Relaxed structures from a DFT study of an O vacancy in amorphous In-Ga-Zn oxide (In:Ga:Zn = 2:3:1)

They can include metastable forms and reference structures, such as a clean host or a free molecule. Learned potentials proposed many of the starting structures, and made any amorphous part.

A periodic cell (Ga36In24O101Zn12, charge +2), relaxed in r2SCAN:
173
Lattice="12.9451 0 0 0 12.9451 0 0 0 12.9451" pbc="T T T"
Ga 3.397 9.21 0.084
O 0.538 1.33 0.185
In 12.902 3.558 0.231
In 2.897 5.678 0.226
Ga 0.101 6.758 0.256
O 10.056 9.337 0.27
O 5.667 0.104 0.548
In 7.738 0.308 0.649
O 7.076 3.455 0.554
O 0.588 11.469 0.6
O 11.929 5.457 0.828
O 9.3 1.835 0.942
O 6.495 6.463 0.947
Zn 5.29 3.291 0.971
O 1.768 4.05 1.046
O 12.705 9.117 1.53
O 6.982 9.282 1.452
In 1.937 0.703 1.608
O 4.237 4.83 1.646
O 1.421 6.955 1.59
O 3.967 2.152 1.723
In 8.178 7.578 1.683
In 11.079 1.035 1.799
O 8.881 5.281 1.887
Ga 10.839 9.314 1.893
O 3.003 9.444 1.92
Ga 8.056 2.876 2.038
O 11.898 2.933 2.042
O 8.351 11.888 2.123
Ga 12.832 11.252 2.321
Ga 2.892 3.566 2.446
O 7.094 1.401 2.496
In 10.816 4.774 2.489
O 11.014 11.025 2.494
In 5.209 0.549 2.57
Ga 1.363 8.642 2.569
Zn 5.547 5.934 2.699
Ga 7.155 10.601 2.687
O 12.866 0.12 2.777
O 9.898 8.072 2.816
O 3.171 12.533 2.888
Ga 3.748 10.731 3.024
O 5.502 11.335 3.102
O 1.861 2.103 3.269
Zn 0.907 5.885 3.252
O 9.091 3.401 3.527
O 6.537 4.215 3.489
O 0.954 10.317 3.463
Zn 0.142 3.004 3.705
Ga 8.219 5.174 3.75
O 7.321 6.819 3.655
O 10.468 0.806 3.791
O 2.322 4.695 3.836
O 12.336 4.838 3.939
In 9.569 11.862 3.891
O 1.066 7.641 4.104
O 8.314 10.21 4.149
O 4.621 6.53 4.35
O 4.928 1.566 4.478
O 9.842 5.896 4.547
Ga 9.777 7.776 4.647
Ga 12.362 0.16 4.677
In 2.818 0.854 4.775
Ga 5.681 3.258 4.777
O 3.301 10.214 4.766
In 9.224 1.968 5.073
Ga 3.366 5.466 5.122
O 12.592 1.884 5.221
O 11.288 8.697 5.235
Ga 1.547 10.731 5.152
O 11.268 11.74 5.283
O 1.158 12.5 5.32
O 8.076 0.242 5.372
O 5.938 9.17 5.353
In 6.197 7.128 5.559
Ga 0.089 8.044 5.575
O 4.4 4.078 5.808
Ga 7.608 9.885 5.812
In 11.326 5.012 5.925
Ga 4.744 10.556 5.916
O 8.454 8.08 5.971
O 4.114 12.5 6.016
O 6.835 2.699 6.164
In 5.956 0.667 6.295
O 10.053 3.374 6.278
O 0.772 9.627 6.441
O 6.468 11.375 6.362
O 2.364 1.89 6.601
O 7.399 5.529 6.607
O 2.506 6.206 6.588
O 12.648 6.62 6.604
In 11.368 10.262 6.704
Ga 0.559 2.328 6.766
O 0.137 4.094 6.778
O 9.041 10.66 7.02
Ga 8.469 12.483 7.081
O 9.864 0.681 7.396
Ga 8.58 6.752 7.378
Zn 3.686 3.288 7.471
Ga 6.794 4.013 7.534
O 10.242 6.066 7.543
Zn 3.125 0.255 7.612
Ga 1.046 5.489 7.583
O 5.503 7.357 7.651
O 4.29 10.202 7.711
Zn 3.71 6.911 7.857
O 4.672 1.488 8.017
O 12.864 1.456 8.234
In 9.922 2.646 8.194
O 7.091 0.004 8.291
O 11.105 8.789 8.294
Zn 5.771 11.318 8.288
In 2.332 9.853 8.43
O 2.297 4.288 8.533
O 5.25 4.395 8.502
O 11.876 11.375 8.531
O 2.156 11.907 8.548
Ga 11.495 6.905 8.629
O 7.963 3.187 8.753
O 8.107 7.777 8.808
Zn 0.461 12.624 8.822
In 8.99 9.654 8.983
Zn 10.604 12.782 9.011
O 11.234 3.983 9.142
O 0.296 6.377 9.077
O 3.084 8.02 9.291
In 6.122 8.323 9.34
O 6.95 10.297 9.402
O 0.669 9.306 9.582
Ga 11.909 9.903 9.752
Ga 4.834 1.468 9.855
O 10.5 1.461 10.014
In 12.381 2.425 10.03
O 9.376 11.611 9.951
O 3.122 1.999 10.306
Ga 2.444 3.827 10.265
Ga 5.274 4.566 10.335
O 10.719 6.482 10.43
In 7.432 12.352 10.354
In 1.402 7.564 10.494
Ga 7.692 2.769 10.552
O 10.246 9.281 10.637
O 5.258 12.749 10.57
O 0.425 0.403 10.717
O 5.846 2.8 10.713
Ga 10.521 4.681 10.696
O 1.048 3.114 11.22
O 8.83 4.07 11.233
O 3.67 4.776 11.226
O 6.337 5.72 11.238
O 8.067 1.177 11.406
O 6.266 8.516 11.388
Ga 1.865 1.319 11.539
O 12.132 10.863 11.473
O 11.331 3.341 11.822
Ga 10.367 7.823 11.81
Zn 9.993 1.757 11.94
O 1.255 6.044 11.91
In 9.923 11.023 12.012
O 12.272 8.035 12.101
O 1.814 9.086 12.139
Ga 5.707 7.088 12.345
O 7.829 11.469 12.265
Ga 4.511 12.355 12.278
Ga 12.673 12.592 12.281
O 2.884 0.203 12.605
Zn 6.556 10.002 12.621
O 4.59 10.534 12.598
O 8.998 6.989 12.695
Ga 0.177 9.725 12.656
In 7.934 5.205 12.754
O 3.979 7.458 12.798
O 10.902 12.932 12.8

A periodic cell (Ga36In24O101Zn12, charge +2), relaxed in HSE06:
173
Lattice="12.9451 0 0 0 12.9451 0 0 0 12.9451" pbc="T T T"
Ga 3.392 9.205 0.074
O 0.565 1.327 0.188
In 12.906 3.54 0.226
In 2.891 5.679 0.216
Ga 0.106 6.746 0.241
O 10.074 9.347 0.256
O 5.665 0.072 0.562
O 7.086 3.482 0.578
O 0.579 11.455 0.586
In 7.729 0.288 0.654
O 11.949 5.437 0.821
O 9.293 1.801 0.94
Zn 5.298 3.307 0.995
O 1.766 4.052 1.033
O 6.503 6.468 0.958
O 12.703 9.107 1.516
O 6.998 9.293 1.458
In 1.971 0.735 1.602
O 4.229 4.84 1.64
O 1.419 6.953 1.572
O 3.965 2.159 1.73
In 8.168 7.583 1.692
In 11.07 1.025 1.8
O 8.904 5.281 1.89
Ga 10.845 9.302 1.881
O 3.009 9.445 1.909
Ga 8.069 2.85 2.028
O 11.886 2.917 2.023
O 8.349 11.892 2.132
Ga 12.838 11.258 2.305
Ga 2.887 3.582 2.44
O 7.072 1.401 2.463
In 10.825 4.76 2.463
Ga 1.363 8.642 2.542
O 11.026 11.005 2.495
In 5.203 0.55 2.572
Zn 5.545 5.932 2.719
Ga 7.148 10.613 2.693
O 12.85 0.118 2.77
O 9.878 8.09 2.814
O 3.17 12.544 2.88
Ga 3.736 10.738 3.019
O 5.49 11.335 3.091
O 1.865 2.111 3.267
Zn 0.904 5.887 3.253
O 0.976 10.327 3.427
O 9.079 3.385 3.518
O 6.532 4.224 3.518
Zn 0.126 2.984 3.697
Ga 8.223 5.167 3.733
O 7.333 6.816 3.659
O 10.449 0.788 3.78
O 2.337 4.72 3.826
O 12.322 4.823 3.916
In 9.592 11.837 3.874
O 1.041 7.655 4.073
O 8.297 10.239 4.159
O 4.641 6.529 4.384
O 4.931 1.569 4.474
O 9.834 5.889 4.553
Ga 9.759 7.763 4.641
Ga 12.375 0.143 4.67
In 2.821 0.858 4.77
Ga 5.672 3.262 4.796
O 3.3 10.231 4.763
In 9.248 1.961 5.064
Ga 3.369 5.471 5.132
Ga 1.536 10.719 5.131
O 12.589 1.865 5.219
O 11.255 8.686 5.24
O 11.266 11.738 5.281
O 1.168 12.492 5.296
O 8.055 0.289 5.399
O 5.937 9.177 5.385
Ga 0.06 8.043 5.544
In 6.212 7.142 5.572
O 4.371 4.066 5.806
Ga 7.604 9.9 5.819
In 11.329 5.007 5.914
Ga 4.737 10.572 5.918
O 8.44 8.08 5.966
O 4.118 12.518 6.009
O 6.794 2.712 6.198
In 5.949 0.68 6.301
O 10.066 3.359 6.274
O 0.704 9.638 6.385
O 6.46 11.392 6.358
O 12.67 6.592 6.539
O 2.352 1.878 6.589
O 7.387 5.545 6.642
O 2.527 6.205 6.608
In 11.397 10.257 6.693
Ga 0.552 2.322 6.763
O 0.131 4.085 6.773
O 9.027 10.67 7.023
Ga 8.459 12.493 7.08
O 9.853 0.685 7.409
Ga 8.596 6.755 7.369
Zn 3.675 3.288 7.477
O 10.26 6.078 7.527
Zn 3.123 0.254 7.602
Ga 6.788 4.023 7.556
Ga 1.04 5.493 7.563
O 5.52 7.388 7.683
O 4.274 10.237 7.707
Zn 3.719 6.957 7.865
O 4.666 1.482 8.031
O 12.878 1.461 8.244
In 9.914 2.644 8.189
O 11.114 8.796 8.293
Zn 5.801 11.288 8.283
O 7.093 12.933 8.307
O 2.276 4.279 8.538
O 5.25 4.4 8.523
In 2.382 9.894 8.533
O 11.873 11.375 8.524
O 2.162 11.925 8.579
Ga 11.47 6.909 8.653
O 7.973 3.199 8.762
O 8.162 7.778 8.809
Zn 0.455 12.624 8.834
O 0.282 6.403 9.043
In 9.009 9.669 8.973
Zn 10.594 12.78 9.009
O 11.213 3.969 9.15
O 3.062 8.036 9.306
In 6.201 8.287 9.369
O 6.971 10.275 9.406
O 0.673 9.322 9.588
Ga 11.91 9.91 9.746
Ga 4.835 1.464 9.864
O 10.509 1.462 10.01
In 12.374 2.427 10.024
O 9.377 11.608 9.96
O 3.128 2.001 10.325
Ga 2.439 3.819 10.265
Ga 5.269 4.558 10.352
O 10.714 6.47 10.439
In 7.44 12.355 10.358
In 1.381 7.565 10.477
Ga 7.696 2.773 10.557
O 10.249 9.278 10.627
O 5.272 12.756 10.587
O 0.423 0.4 10.729
O 5.854 2.798 10.709
Ga 10.514 4.667 10.703
O 1.038 3.103 11.207
O 8.823 4.078 11.247
O 3.663 4.764 11.229
O 6.327 5.712 11.258
O 8.069 1.178 11.399
O 6.277 8.497 11.401
Ga 1.864 1.312 11.537
O 12.126 10.859 11.468
O 11.334 3.334 11.822
Ga 10.361 7.828 11.809
Zn 9.997 1.738 11.936
O 1.265 6.058 11.891
In 9.929 11.019 12.002
O 12.266 8.023 12.101
O 1.809 9.082 12.132
O 7.841 11.471 12.261
Ga 4.512 12.346 12.28
Ga 12.679 12.586 12.285
Ga 5.705 7.081 12.362
O 2.893 0.206 12.605
Ga 0.17 9.716 12.645
Zn 6.558 10 12.623
O 4.584 10.522 12.569
O 9.004 6.994 12.713
In 7.938 5.216 12.764
O 3.98 7.452 12.807
O 10.915 12.926 12.808

A periodic cell (Ga36In24O101Zn12, charge +2), relaxed in r2SCAN:
173
Lattice="12.9451 0 0 0 12.9451 0 0 0 12.9451" pbc="T T T"
Ga 3.539 9.137 0.038
In 9.872 10.956 0.037
In 0.06 3.277 0.114
O 0.688 1.217 0.185
O 10.987 12.699 0.177
In 2.932 5.639 0.25
Ga 12.847 6.708 0.347
O 10.309 9.01 0.343
O 5.704 0.133 0.503
In 7.744 0.383 0.577
O 0.802 11.491 0.578
O 7.04 3.346 0.708
Zn 5.201 3.261 0.868
O 6.485 6.397 0.935
O 9.204 1.884 1.054
O 1.68 4.072 1.118
O 7.077 9.267 1.324
O 1.498 6.852 1.405
O 0.069 9.14 1.422
In 2.012 0.546 1.595
In 11.057 1.141 1.738
O 3.934 2.089 1.726
O 4.22 4.761 1.686
In 8.168 7.493 1.674
O 8.634 11.73 1.768
O 8.905 5.26 1.945
O 11.729 6.845 1.873
Ga 11.171 8.673 1.946
O 3.19 9.366 1.908
O 11.903 3.021 1.996
Ga 12.921 11.111 2.211
Ga 7.931 2.786 2.293
O 11.155 10.589 2.322
In 10.905 4.939 2.356
Ga 2.86 3.501 2.458
Ga 1.54 8.587 2.478
Ga 7.251 10.64 2.496
In 5.206 0.535 2.587
O 7.16 1.15 2.619
O 12.844 0.003 2.73
Zn 5.567 5.863 2.696
O 9.62 8.344 2.929
O 5.594 11.312 2.954
O 3.247 12.482 2.955
Zn 0.949 5.851 3.139
Ga 3.853 10.679 3.065
O 1.843 2.019 3.312
O 1.111 10.29 3.42
O 6.576 4.08 3.495
O 10.39 0.641 3.678
Zn 0.159 2.961 3.655
O 9.095 3.336 3.702
O 7.27 6.729 3.666
In 9.915 11.564 3.657
O 2.333 4.666 3.837
Ga 8.261 5.124 3.83
O 12.396 4.78 3.878
O 1.154 7.604 3.999
O 8.224 10.504 4.09
O 4.613 6.57 4.318
O 9.886 5.928 4.549
Ga 12.499 0.067 4.589
O 4.901 1.546 4.551
Ga 9.768 7.789 4.649
Ga 5.652 3.249 4.838
O 3.409 10.247 4.845
In 2.863 0.87 4.883
Ga 3.355 5.503 5.108
Ga 1.615 10.723 5.118
O 11.487 11.572 5.133
O 12.385 1.824 5.205
In 9.812 1.966 5.185
O 11.321 8.675 5.213
O 1.238 12.501 5.314
In 6.16 7.284 5.514
Ga 0.146 8.041 5.451
O 6.002 9.453 5.637
In 11.451 5.087 5.778
Ga 7.698 10.099 5.785
O 4.369 4.108 5.851
O 8.412 8.103 5.893
Ga 4.705 10.692 6.154
O 4.15 12.496 6.242
O 6.764 2.749 6.265
O 10.264 3.514 6.41
O 0.849 9.57 6.383
O 6.889 11.915 6.408
O 7.377 5.599 6.513
O 12.668 6.629 6.488
In 5.869 0.819 6.562
O 2.487 6.19 6.573
O 9.586 0.523 6.659
O 2.185 1.918 6.686
In 11.338 10.242 6.717
Ga 0.357 2.286 6.801
O 0.086 4.078 6.921
O 9.119 10.544 6.897
Ga 8.542 6.812 7.313
Ga 6.653 4.195 7.507
O 5.382 7.313 7.53
Ga 8.353 12.377 7.464
Zn 3.564 3.401 7.569
Ga 1.014 5.562 7.587
O 10.185 6.008 7.682
Zn 2.932 0.44 7.879
O 4.281 10.103 7.891
O 4.576 1.656 7.977
Zn 3.739 6.478 8.061
O 12.561 1.3 8.212
Zn 10.661 0.336 8.339
In 2.156 9.67 8.283
In 9.968 3.854 8.4
O 11.003 8.841 8.351
O 2.085 11.761 8.368
O 5.135 4.562 8.548
O 11.748 11.466 8.489
O 7.195 0.66 8.596
O 2.355 4.597 8.698
Ga 11.425 7.028 8.717
O 8.027 7.857 8.711
O 7.926 3.727 8.785
In 8.953 9.702 8.926
Zn 0.443 12.461 8.897
O 0.218 6.51 9.008
In 6.015 8.396 9.127
O 9.182 11.88 9.11
O 2.944 7.905 9.173
Zn 5.01 11.233 9.159
O 6.819 10.416 9.297
O 9.917 1.903 9.353
O 0.521 9.392 9.563
Ga 7.889 2.081 9.697
O 11.572 4.212 9.685
Ga 4.805 1.382 9.806
O 2.99 1.333 9.92
Ga 11.776 10.084 9.855
In 12.164 2.235 10.096
O 6.04 2.553 10.442
Ga 5.365 4.294 10.39
O 10.641 6.722 10.437
In 7.556 12.239 10.366
Ga 2.171 4.388 10.514
In 1.302 7.639 10.504
O 5.261 12.573 10.496
O 0.337 0.319 10.703
O 10.049 9.582 10.717
O 1.113 2.974 11.092
Ga 10.888 5.037 11.203
O 6.223 8.405 11.206
O 6.375 5.501 11.293
O 8.147 1.111 11.368
Ga 1.903 1.208 11.39
O 3.808 4.277 11.413
O 9.303 4.16 11.532
O 1.583 5.834 11.563
O 12.167 10.826 11.584
Ga 10.148 7.972 11.732
O 11.459 2.315 12.018
O 12.544 7.974 11.98
O 2.024 9.167 11.993
Zn 9.574 2.304 12.067
O 7.913 11.345 12.195
Ga 5.785 6.972 12.251
Ga 4.55 12.293 12.293
Ga 12.671 12.558 12.343
Zn 6.627 9.855 12.453
O 4.708 10.476 12.508
O 2.977 0.198 12.553
O 8.852 6.983 12.625
Ga 0.371 9.709 12.561
In 7.931 5.056 12.778
O 11.935 5.134 12.766
O 4.065 7.376 12.753

A periodic cell (Ga36In24O101Zn12, charge +2), relaxed in HSE06:
173
Lattice="12.9451 0 0 0 12.9451 0 0 0 12.9451" pbc="T T T"
Ga 3.524 9.132 0.03
In 0.072 3.264 0.117
In 9.868 10.984 0.096
O 0.71 1.219 0.19
O 10.99 12.715 0.207
In 2.905 5.649 0.253
Ga 12.836 6.727 0.349
O 10.3 9.033 0.316
O 5.703 0.109 0.488
In 7.73 0.395 0.574
O 0.784 11.497 0.574
O 7.032 3.368 0.721
Zn 5.182 3.288 0.832
O 6.494 6.382 0.971
O 9.192 1.88 1.061
O 1.674 4.079 1.12
O 1.48 6.858 1.403
O 0.04 9.147 1.404
O 7.083 9.265 1.364
In 2.042 0.568 1.572
O 3.929 2.095 1.705
O 4.208 4.775 1.674
In 8.158 7.49 1.699
In 11.029 1.147 1.77
O 11.702 6.855 1.847
O 8.613 11.749 1.775
Ga 11.149 8.678 1.922
O 3.162 9.374 1.892
O 11.887 3.019 1.985
O 8.932 5.244 1.954
Ga 12.892 11.133 2.192
Ga 7.919 2.786 2.291
In 10.93 4.949 2.331
O 11.127 10.598 2.31
Ga 2.861 3.509 2.447
Ga 1.508 8.605 2.463
Ga 7.24 10.655 2.51
In 5.191 0.54 2.561
O 7.129 1.159 2.592
O 12.792 0.011 2.734
Zn 5.57 5.845 2.728
O 9.619 8.338 2.932
O 5.578 11.32 2.941
O 3.241 12.488 2.922
Ga 3.839 10.687 3.033
Zn 0.974 5.861 3.163
O 1.848 2.024 3.297
O 1.069 10.3 3.394
O 6.57 4.094 3.507
Zn 0.147 2.946 3.641
O 10.336 0.647 3.69
O 9.056 3.315 3.722
O 7.302 6.722 3.678
In 9.911 11.571 3.661
O 2.372 4.683 3.831
Ga 8.283 5.113 3.823
O 12.4 4.78 3.856
O 1.127 7.631 3.986
O 8.22 10.525 4.095
O 4.663 6.566 4.384
O 4.891 1.555 4.522
Ga 12.499 0.06 4.593
O 9.89 5.925 4.568
Ga 9.751 7.784 4.654
Ga 5.662 3.243 4.84
O 3.371 10.223 4.792
In 2.852 0.872 4.868
Ga 3.392 5.48 5.124
Ga 1.588 10.714 5.085
O 11.466 11.581 5.137
O 12.39 1.814 5.199
In 9.793 1.969 5.197
O 11.301 8.67 5.227
O 1.238 12.492 5.276
In 6.228 7.303 5.53
Ga 0.125 8.044 5.45
O 5.992 9.479 5.633
In 11.469 5.083 5.765
Ga 7.657 10.19 5.79
O 4.377 4.08 5.855
O 8.401 8.078 5.914
Ga 4.63 10.667 6.113
O 4.146 12.485 6.154
O 6.768 2.714 6.257
O 10.281 3.513 6.401
O 0.827 9.583 6.365
O 6.92 11.964 6.41
In 5.827 0.803 6.498
O 12.7 6.604 6.455
O 7.376 5.586 6.553
O 2.496 6.175 6.573
O 9.582 0.551 6.685
O 2.179 1.901 6.657
In 11.321 10.244 6.708
Ga 0.365 2.286 6.792
O 0.087 4.072 6.898
O 9.107 10.547 6.886
Ga 8.582 6.774 7.309
Ga 6.689 4.145 7.52
Ga 8.349 12.421 7.495
Zn 3.616 3.438 7.613
Ga 1.02 5.532 7.602
O 5.46 7.38 7.583
O 10.218 5.982 7.688
O 4.172 10.159 7.832
Zn 2.913 0.475 7.888
Zn 3.685 6.845 7.904
O 4.592 1.604 7.962
O 12.558 1.335 8.222
Zn 10.665 0.348 8.349
O 11.007 8.835 8.323
In 2.076 9.767 8.297
O 2.02 11.823 8.342
In 10.001 3.82 8.392
O 11.72 11.464 8.485
O 5.193 4.468 8.565
O 7.202 0.641 8.65
O 2.297 4.508 8.692
Ga 11.415 7.029 8.733
O 7.972 3.687 8.786
O 8.146 7.799 8.75
In 8.981 9.698 8.88
Zn 0.39 12.49 8.911
O 0.213 6.522 8.991
Zn 5.06 11.132 9.128
O 9.168 11.861 9.11
O 2.864 8.02 9.158
In 6.187 8.277 9.239
O 6.844 10.337 9.302
O 9.938 1.896 9.382
O 0.481 9.417 9.587
Ga 7.912 2.058 9.723
O 11.568 4.209 9.695
Ga 4.858 1.328 9.782
O 3.041 1.318 9.931
Ga 11.746 10.101 9.869
In 12.199 2.257 10.107
Ga 5.386 4.252 10.402
In 7.571 12.21 10.383
O 6.062 2.51 10.459
Ga 2.202 4.374 10.508
O 10.653 6.723 10.463
In 1.273 7.65 10.494
O 5.279 12.508 10.475
O 0.342 0.332 10.718
O 10.041 9.562 10.679
O 1.14 2.965 11.105
Ga 10.899 5.034 11.215
O 6.369 5.481 11.319
O 6.259 8.361 11.28
O 8.171 1.083 11.39
Ga 1.929 1.2 11.378
O 3.83 4.248 11.418
O 1.637 5.847 11.522
O 9.324 4.165 11.579
O 12.142 10.848 11.592
Ga 10.098 7.982 11.72
O 11.483 2.319 12.013
O 12.567 7.976 11.975
O 2.017 9.181 11.984
Zn 9.598 2.296 12.079
O 7.929 11.326 12.202
Ga 5.772 6.933 12.303
Ga 4.556 12.27 12.27
Ga 12.665 12.577 12.354
O 2.987 0.178 12.541
Ga 0.36 9.722 12.546
Zn 6.631 9.852 12.498
O 4.71 10.456 12.511
O 8.839 6.99 12.653
In 7.943 5.058 12.795
O 11.973 5.132 12.758
O 4.06 7.37 12.774

A periodic cell (Ga36In24O101Zn12, charge +2), relaxed in r2SCAN:
173
Lattice="12.9451 0 0 0 12.9451 0 0 0 12.9451" pbc="T T T"
Ga 3.529 9.303 0.074
In 0.099 3.523 0.229
In 7.898 0.216 0.316
O 0.103 1.315 0.289
O 10.093 8.868 0.273
O 5.809 0.351 0.515
In 2.968 5.798 0.518
O 0.699 11.628 0.545
O 7.074 3.528 0.607
O 12.137 5.357 0.579
O 6.772 6.615 0.608
Ga 12.828 7.002 0.807
O 9.245 1.793 0.857
Zn 5.209 3.686 0.973
O 1.853 4.032 1.163
In 1.691 0.534 1.447
O 0.093 9.291 1.433
O 6.91 9.399 1.382
In 11.159 1.124 1.653
O 1.53 6.988 1.719
O 8.955 5.668 1.799
In 7.962 7.689 1.89
Ga 8.024 2.811 1.984
O 11.86 3.067 2.024
Ga 10.875 8.879 1.988
O 3.106 9.482 1.952
O 4.141 5.088 2.076
O 8.274 12.052 2.05
Ga 12.801 11.1 2.25
In 10.925 5.103 2.308
O 11.705 7.245 2.293
O 11.01 10.697 2.42
In 5.307 0.519 2.545
O 4.521 2.543 2.498
Ga 2.918 3.594 2.6
Ga 7.131 10.71 2.613
Ga 1.502 8.688 2.664
O 3.155 12.62 2.701
O 12.808 12.923 2.741
Ga 3.72 10.859 3.013
O 5.476 11.384 3.016
O 7.067 1.661 3.108
O 1.815 2.05 3.069
Zn 5.474 5.949 3.06
O 9.437 8.468 3.09
O 9.189 3.521 3.272
O 6.617 4.314 3.437
Zn 0.849 5.973 3.411
O 1.038 10.358 3.518
O 10.459 0.791 3.644
Zn 0.119 3.102 3.596
Ga 8.234 5.221 3.579
O 7.122 6.823 3.699
In 9.646 11.789 3.724
O 2.081 4.586 3.998
O 12.253 4.906 3.993
Ga 5.752 2.861 4.204
O 8.122 10.446 4.165
O 1.229 7.683 4.276
O 9.729 5.917 4.536
Ga 12.302 0.21 4.567
In 2.742 0.959 4.607
O 4.855 0.997 4.684
In 8.985 1.989 4.745
O 4.421 6.604 4.653
Ga 9.745 7.764 4.744
O 3.375 10.611 4.881
O 12.62 1.926 5.112
Ga 3.379 5.226 5.112
Ga 1.528 10.856 5.219
O 11.324 11.701 5.164
O 4.445 3.722 5.254
O 11.317 8.602 5.336
O 1.178 12.632 5.288
O 8.291 0.096 5.374
O 5.987 8.978 5.43
Ga 0.126 8.104 5.646
In 6.134 6.95 5.748
O 7.003 2.525 5.757
In 11.106 4.808 5.797
Ga 7.574 9.929 5.816
O 8.409 8.065 6.033
Ga 4.749 10.155 6.023
In 6.241 0.521 6.241
O 9.931 3.175 6.181
O 6.2 11.32 6.312
O 2.375 1.922 6.549
O 0.796 9.687 6.459
Ga 0.515 2.319 6.682
O 0.01 4.096 6.731
O 7.339 5.385 6.721
In 11.312 10.339 6.678
O 2.782 5.229 6.921
Zn 3.737 3.273 7.032
O 9.035 10.644 6.964
O 12.931 6.886 7.064
Ga 8.82 12.525 7.068
Ga 6.898 3.632 7.275
O 10.263 6.129 7.304
Ga 8.518 6.68 7.397
O 10.285 0.546 7.489
Ga 1.019 5.384 7.523
O 5.333 7.106 7.734
O 4.77 0.301 7.805
O 4.242 9.966 7.789
Zn 2.818 0.434 7.883
O 5.321 2.954 8.002
O 7.441 0.135 8.167
In 10.017 2.519 8.159
O 10.936 8.892 8.186
O 1.973 11.723 8.237
O 0.117 1.534 8.266
Ga 11.47 7.093 8.325
Zn 5.456 11.492 8.334
Zn 3.732 6.325 8.408
In 2.194 9.665 8.368
O 8.053 3.08 8.625
O 11.895 11.335 8.56
O 8 7.745 8.789
Zn 0.412 12.606 8.835
In 8.93 9.591 8.949
O 11.136 3.998 9.114
In 5.931 8.454 9.13
O 6.856 10.373 9.148
Ga 4.996 1.504 9.334
O 1.038 5.477 9.317
O 2.922 7.885 9.251
Zn 10.642 12.711 9.256
O 0.466 8.989 9.435
O 3.142 1.528 9.568
O 3.733 4.793 9.67
Ga 11.859 9.873 9.746
In 12.464 2.559 10.016
O 9.416 11.428 9.957
O 10.676 1.432 10.111
O 11.414 6.59 10.074
In 7.486 12.276 10.18
Ga 7.656 2.7 10.403
Ga 2.127 4.619 10.546
O 5.382 12.816 10.479
O 5.833 2.689 10.587
In 1.325 7.513 10.612
O 10.293 9.157 10.639
O 0.544 0.385 10.715
Ga 10.595 4.875 10.716
Ga 5.067 4.357 10.861
Ga 2.154 1.319 11.083
O 1.335 3.037 11.134
O 6.339 5.65 11.107
O 8.114 1.087 11.241
O 8.883 3.799 11.221
O 6.124 8.598 11.193
O 12.208 10.789 11.459
O 11.503 3.459 11.724
Ga 10.726 7.666 11.667
Zn 9.937 2.094 11.847
O 1.703 5.891 11.821
O 9.757 6.131 11.899
O 2.027 9.237 11.968
Ga 5.734 7.091 12.131
In 9.952 10.749 12.136
O 7.869 11.327 12.149
O 12.58 7.966 12.156
Ga 4.638 12.589 12.204
Ga 12.585 12.635 12.212
O 4.116 4.253 12.405
O 3.006 0.551 12.527
Zn 6.473 10.002 12.515
Ga 0.426 9.819 12.599
O 4.611 10.757 12.636
In 8.043 5.183 12.66
O 10.806 12.662 12.837
O 4.101 7.539 12.87
